Relaxed surfaces of CaAs2F12 (P-4m2)

Miller indices refer to the conventional cell with roughly a = 5.3 Å, c = 7.5 Å. A slab's termination, or an adsorbate's site, needn't be the most stable one. Unless it was free, the lattice is the bulk crystal's, which may come from another functional.

A (001) slab (4 As, 2 Ca and 24 F atoms), relaxed in r2SCAN+rVV10 with the first 12 atoms held:
30
Lattice="5.3398 0 0 0 5.3398 0 0 0 29.7063" pbc="T T F"
F 1.192 1.417 12.835
F 4.148 1.417 12.835
F 1.192 3.923 12.835
F 4.148 3.923 12.835
As 0 2.67 12.963
F 0 2.67 14.642
F 2.67 0 15.064
As 2.67 0 16.744
F 1.417 1.192 16.871
F 3.923 1.192 16.871
F 1.417 4.148 16.871
F 3.923 4.148 16.871
F 2.67 0 7.568
As 2.67 0 9.251
F 1.409 1.198 9.379
F 3.93 1.198 9.379
F 1.409 4.142 9.379
F 3.93 4.142 9.379
F 2.67 0 11.039
Ca 0 0 11.105
F 0 2.67 11.173
F 2.67 0 18.534
Ca 0 0 18.602
F 0 2.67 18.667
F 1.198 1.409 20.327
F 4.142 1.409 20.327
F 1.198 3.93 20.327
F 4.142 3.93 20.327
As 0 2.67 20.455
F 0 2.67 22.139

A (001) slab (6 As, 3 Ca and 36 F atoms), relaxed in r2SCAN+rVV10 with the first 17 atoms held:
45
Lattice="5.3398 0 0 0 5.3398 0 0 0 37.2605" pbc="T T F"
F 0 2.67 14.642
F 2.67 0 15.064
As 2.67 0 16.744
F 1.417 1.192 16.871
F 3.923 1.192 16.871
F 1.417 4.148 16.871
F 3.923 4.148 16.871
F 2.67 0 18.525
Ca 0 0 18.63
F 0 2.67 18.736
F 1.192 1.417 20.389
F 4.148 1.417 20.389
F 1.192 3.923 20.389
F 4.148 3.923 20.389
As 0 2.67 20.517
F 0 2.67 22.196
F 2.67 0 22.618
F 2.67 0 7.565
As 2.67 0 9.248
F 1.409 1.198 9.377
F 3.931 1.198 9.377
F 1.409 4.141 9.377
F 3.931 4.141 9.377
F 2.67 0 11.035
Ca 0 0 11.105
F 0 2.67 11.173
F 1.198 1.409 12.833
F 4.142 1.409 12.833
F 1.198 3.931 12.833
F 4.142 3.931 12.833
As 0 2.67 12.958
As 2.67 0 24.303
F 1.409 1.198 24.428
F 3.931 1.198 24.428
F 1.409 4.142 24.428
F 3.931 4.142 24.428
F 2.67 0 26.088
Ca 0 0 26.155
F 0 2.67 26.225
F 1.198 1.409 27.884
F 4.141 1.409 27.884
F 1.198 3.931 27.884
F 4.141 3.931 27.884
As 0 2.67 28.012
F 0 2.67 29.695
